Relaxed surfaces of Sn2ClF3 (P213)

Miller indices refer to the conventional cell with roughly a = 7.8 Å. A slab's termination, or an adsorbate's site, needn't be the most stable one. Unless it was free, the lattice is the bulk crystal's, which may come from another functional.

A (110) slab (8 Cl, 24 F and 16 Sn atoms), relaxed in r2SCAN with the first 18 atoms held:
48
Lattice="7.8279 0 0 0 11.0703 0 0 0 25.2878" pbc="T T F"
F 4.887 1.394 11.18
F 4.828 9.718 11.222
Sn 4.44 3.512 11.26
F 4.942 6.968 11.302
Sn 7.049 7.202 11.26
Cl 1.873 10.951 11.26
Cl 2.041 5.535 11.379
Sn 3.388 8.303 12.004
F 6.913 5.574 12.613
F 2.999 2.729 12.675
Sn 7.302 0 13.284
Cl 5.955 2.768 13.909
Sn 3.135 1.101 14.028
F 1.028 1.335 13.986
Sn 0.526 4.791 14.028
Cl 5.787 8.422 14.028
F 0.973 6.909 14.108
F 0.915 9.655 14.066
F 2.787 8.884 7.329
Sn 7.263 5.494 7.765
F 1.034 6.886 8.213
Sn 3.198 7.131 8.169
F 1.009 4.195 8.379
Cl 5.976 8.404 8.524
F 1.088 1.306 8.564
Cl 6.006 2.997 8.573
Sn 0.805 10.308 8.892
Sn 4.8 0.01 9.564
F 6.927 5.643 9.843
F 6.893 0.029 9.899
F 2.937 2.82 9.888
F 2.84 8.283 9.929
Sn 0.8 2.888 10.032
Sn 4.713 5.414 15.256
F 6.754 0.02 15.359
F 3.013 2.66 15.444
F 6.851 5.482 15.399
F 2.979 8.274 15.389
Sn 0.887 8.293 15.723
Sn 4.719 9.065 16.395
Cl 2.092 5.305 16.715
F 5.002 6.997 16.724
Cl 2.062 10.969 16.764
F 4.923 4.108 16.909
Sn 7.112 1.172 17.118
F 4.948 1.416 17.074
Sn 3.349 2.808 17.523
F 6.7 10.489 17.959

A (110) slab (8 Cl, 24 F and 16 Sn atoms), relaxed in r2SCAN with the first 18 atoms held:
48
Lattice="7.8279 0 0 0 11.0703 0 0 0 24.7417" pbc="T T F"
F 4.887 1.394 11.242
Sn 4.44 3.512 11.323
Sn 7.049 7.202 11.323
F 4.828 9.718 11.284
Cl 1.873 10.951 11.323
Cl 2.041 5.535 11.442
F 4.942 6.968 11.364
Sn 3.388 8.303 12.067
F 2.999 2.729 12.738
F 6.913 5.574 12.675
Sn 7.302 0 13.346
F 1.028 1.335 14.049
Cl 5.955 2.768 13.971
Sn 3.135 1.101 14.09
Sn 0.526 4.791 14.09
Cl 5.787 8.422 14.09
F 0.915 9.655 14.129
F 0.973 6.909 14.17
F 2.964 8.563 7.29
F 6.471 0.031 7.617
Sn 7.23 5.495 7.898
F 1.043 6.79 8.308
Sn 3.208 6.934 8.348
Sn 0.347 10.374 8.445
F 0.907 4.117 8.537
F 0.956 1.383 8.615
Cl 6.081 8.156 8.732
Cl 5.787 3.016 8.863
Sn 4.868 0.049 9.479
F 2.9 2.873 10.025
F 6.965 5.569 10.012
F 2.847 8.201 10.04
Sn 0.756 2.768 10.149
F 6.903 10.958 10.125
Sn 4.691 5.645 15.248
F 2.89 2.691 15.543
F 6.793 5.486 15.466
F 2.995 8.213 15.477
F 6.839 0.182 15.564
Sn 0.864 8.335 15.753
Sn 6.867 2.137 16.316
Sn 4.649 9.166 16.39
F 4.96 7.064 16.811
F 4.917 4.154 16.851
Cl 2.224 10.757 16.903
F 4.997 1.568 16.981
Cl 2.072 5.293 16.954
Sn 3.264 2.997 17.567

A (100) slab (8 Cl, 24 F and 16 Sn atoms), relaxed in r2SCAN with the first 20 atoms held:
48
Lattice="7.8279 0 0 0 7.8279 0 0 0 28.8835" pbc="T T F"
F 6.855 1.028 11.442
F 4.942 2.999 11.501
F 0.915 6.855 11.556
Cl 5.787 5.955 12.401
Cl 2.041 2.041 12.569
F 6.913 2.941 13.414
F 0.973 4.942 13.527
F 2.886 6.913 13.468
Sn 0.778 7.049 13.663
Sn 4.44 0.526 13.916
Sn 0.526 3.388 14.968
Sn 4.692 4.692 15.22
F 6.8 4.828 15.415
F 4.887 6.8 15.356
F 2.999 0.973 15.47
Cl 5.955 1.873 16.315
Cl 1.873 5.787 16.483
F 4.828 4.887 17.328
F 1.028 0.915 17.382
F 2.941 2.886 17.441
Sn 0.14 3.591 6.802
F 6.29 5.063 7.036
F 3.941 6.714 7.118
F 1.867 1.976 7.259
Sn 4.221 4.745 7.282
Cl 6.434 2.236 8.293
Cl 1.194 5.121 8.546
Sn 2.956 0.929 8.65
F 4.53 5 9.363
F 1.041 0.615 9.462
F 2.948 2.825 9.624
Sn 7.222 7.224 10.088
Sn 3.323 4.304 11.087
Sn 7.085 3.145 11.332
Sn 3.171 0.768 17.552
Sn 7.237 7.438 17.797
Sn 3.308 4.517 18.795
F 6.862 1.089 19.26
F 4.955 3.299 19.421
F 0.616 6.741 19.52
Sn 6.87 2.985 20.234
Cl 5.108 6.621 20.338
Cl 2.52 1.677 20.59
F 5.781 1.938 21.624
Sn 0.307 6.997 21.602
F 0.027 5.028 21.766
F 2.376 6.679 21.848
Sn 4.054 0.323 22.082

A (211) slab (16 Cl, 48 F and 32 Sn atoms), relaxed in r2SCAN with the first 43 atoms held:
96
Lattice="11.0703 0 0 0 13.5582 0 0 0 28.3515" pbc="T T F"
Cl 0 7.86 11.332
Sn 0.744 4.823 11.624
F 6.95 5.016 11.964
F 9.697 5.016 12.036
F 4.2 5.147 12.01
Sn 3.868 1.81 12.157
Sn 5.535 10.849 12.466
Cl 2.649 12.38 12.724
F 5.497 0.627 12.827
Sn 8.303 3.608 12.793
Sn 8.303 8.128 12.793
Cl 8.303 12.574 12.793
F 2.806 7.355 12.863
Sn 2.024 9.343 13.222
Sn 0 0.304 13.531
F 6.888 9.598 13.517
F 4.141 9.666 13.541
F 9.638 9.598 13.656
Sn 4.434 6.33 13.755
Cl 0.119 3.341 14.322
F 5.577 11.875 14.322
F 8.261 5.016 14.378
F 2.848 5.079 14.401
F 10.99 11.875 14.389
Cl 5.535 3.341 14.528
Sn 6.279 0.304 14.82
F 1.415 0.497 15.16
F 4.162 0.497 15.231
F 9.735 0.627 15.206
Sn 9.404 10.849 15.353
Sn 0 6.33 15.662
Cl 8.184 7.86 15.92
Sn 2.768 3.608 15.988
Cl 2.768 8.055 15.988
F 11.032 9.666 16.023
Sn 2.768 12.647 15.988
F 8.341 2.836 16.059
Sn 7.559 4.823 16.418
F 1.353 5.079 16.713
F 9.676 5.147 16.737
Sn 5.535 9.343 16.727
F 4.102 5.079 16.852
Sn 9.969 1.81 16.951
F 9.993 4.737 7.104
Sn 0.128 9.449 7.184
F 10.932 7.366 7.694
Cl 0.363 12.162 8.124
Sn 9.539 5.969 8.549
F 1.576 9.357 8.641
F 9.778 9.584 8.742
F 4.268 9.991 9.021
Sn 11.02 1.897 9.307
Cl 8.343 2.961 9.614
F 0.053 5.015 9.61
Sn 3.345 8.337 9.589
F 8.456 11.841 9.703
Cl 2.942 3.435 9.846
Sn 2.686 12.485 9.95
Sn 7.711 0.133 10.408
F 1.413 0.546 10.357
F 9.782 0.479 10.433
Sn 5.459 4.706 10.352
F 4.134 0.46 10.515
Sn 10.078 10.657 10.525
F 0.068 2.789 11.2
Cl 5.615 7.929 11.248
F 2.728 9.604 11.204
F 8.387 9.598 11.21
F 5.555 2.788 11.281
F 0.08 7.368 17.53
F 2.821 0.414 17.641
F 5.439 7.365 17.556
Cl 5.793 12.393 17.567
Cl 0.09 12.486 17.643
F 8.374 0.626 17.695
Sn 0.773 9.341 18
F 6.982 9.606 18.298
F 4.208 9.694 18.386
Sn 3.831 6.372 18.536
F 9.799 9.565 18.624
Sn 5.233 1.922 18.998
Cl 2.791 3.203 19.092
Sn 7.866 12.608 19.095
F 5.488 5.1 19.223
Cl 8.326 3.784 19.407
F 2.689 11.826 19.473
Sn 1.972 0.212 19.597
Sn 8.183 8.491 19.628
F 6.769 0.55 19.997
F 4.038 0.578 20.086
Sn 4.085 10.253 20.438
F 2.431 9.158 20.46
Cl 5.408 7.802 20.739
F 7.989 10.13 20.725
F 5.576 2.938 20.84
Sn 6.631 4.77 20.947

A (201) slab (12 Cl, 36 F and 24 Sn atoms), relaxed in r2SCAN with the first 28 atoms held:
72
Lattice="7.8279 0 0 0 17.5036 0 0 0 24.5565" pbc="T T F"
Sn 3.388 10.737 10.359
Cl 5.955 16.591 10.415
Cl 2.041 7.914 10.641
Sn 4.692 2.098 10.697
Sn 7.302 13.768 10.697
F 6.8 2.133 10.932
F 1.028 15.256 10.942
Sn 3.135 15.047 11.055
Sn 4.44 5.957 11.168
F 4.887 3.923 11.761
F 6.913 8.341 11.799
F 0.915 12.673 11.887
F 2.941 16.993 11.876
Cl 5.787 11.49 12.241
Cl 1.873 2.513 12.316
F 4.828 1.33 12.669
F 6.855 14.513 12.681
F 2.999 5.662 12.758
F 0.973 10.08 12.795
Sn 0.526 8.046 13.389
Sn 7.049 16.459 13.502
F 2.886 11.87 13.624
F 4.942 16.25 13.615
Sn 3.388 0.235 13.859
Cl 5.955 6.089 13.916
Sn 0.778 11.904 13.859
Cl 2.041 14.916 14.141
Sn 7.302 3.265 14.198
F 3.219 14.853 6.604
Cl 1.828 0.309 6.882
F 1.023 8.094 7.314
Sn 4.052 12.949 7.266
Sn 7.137 6.537 7.39
Sn 3.971 16.648 7.473
Sn 2.822 7.678 8.192
F 6.526 1.42 8.316
F 2.933 9.749 8.422
F 0.923 5.789 8.507
F 4.932 14.28 8.482
Cl 5.834 4.778 8.842
Cl 1.963 12.825 8.757
F 6.726 7.815 8.98
F 4.837 11.578 9.125
F 1.011 3.016 9.168
F 2.936 16.133 9.253
Sn 0.222 0.863 9.456
F 2.89 4.904 10.143
F 4.89 9.153 10.248
Sn 6.909 9.683 10.174
Sn 0.773 4.546 10.457
Sn 4.687 9.457 14.1
F 0.976 4.85 14.308
Sn 2.995 4.32 14.383
F 6.804 9.099 14.413
Sn 4.136 13.14 15.101
F 6.85 15.373 15.304
F 0.923 2.425 15.431
F 4.925 10.987 15.389
F 2.812 6.188 15.577
Cl 1.92 9.224 15.715
Cl 5.877 1.178 15.8
F 4.837 8.214 16.05
F 6.847 4.254 16.134
F 1.018 17.227 16.074
F 2.612 12.583 16.24
Sn 6.736 6.325 16.364
Sn 0.057 14.858 17.084
F 4.937 5.909 17.242
Sn 3.223 7.466 17.167
Sn 0.138 1.054 17.29
Cl 5.742 13.694 17.674
F 7.133 16.653 17.952
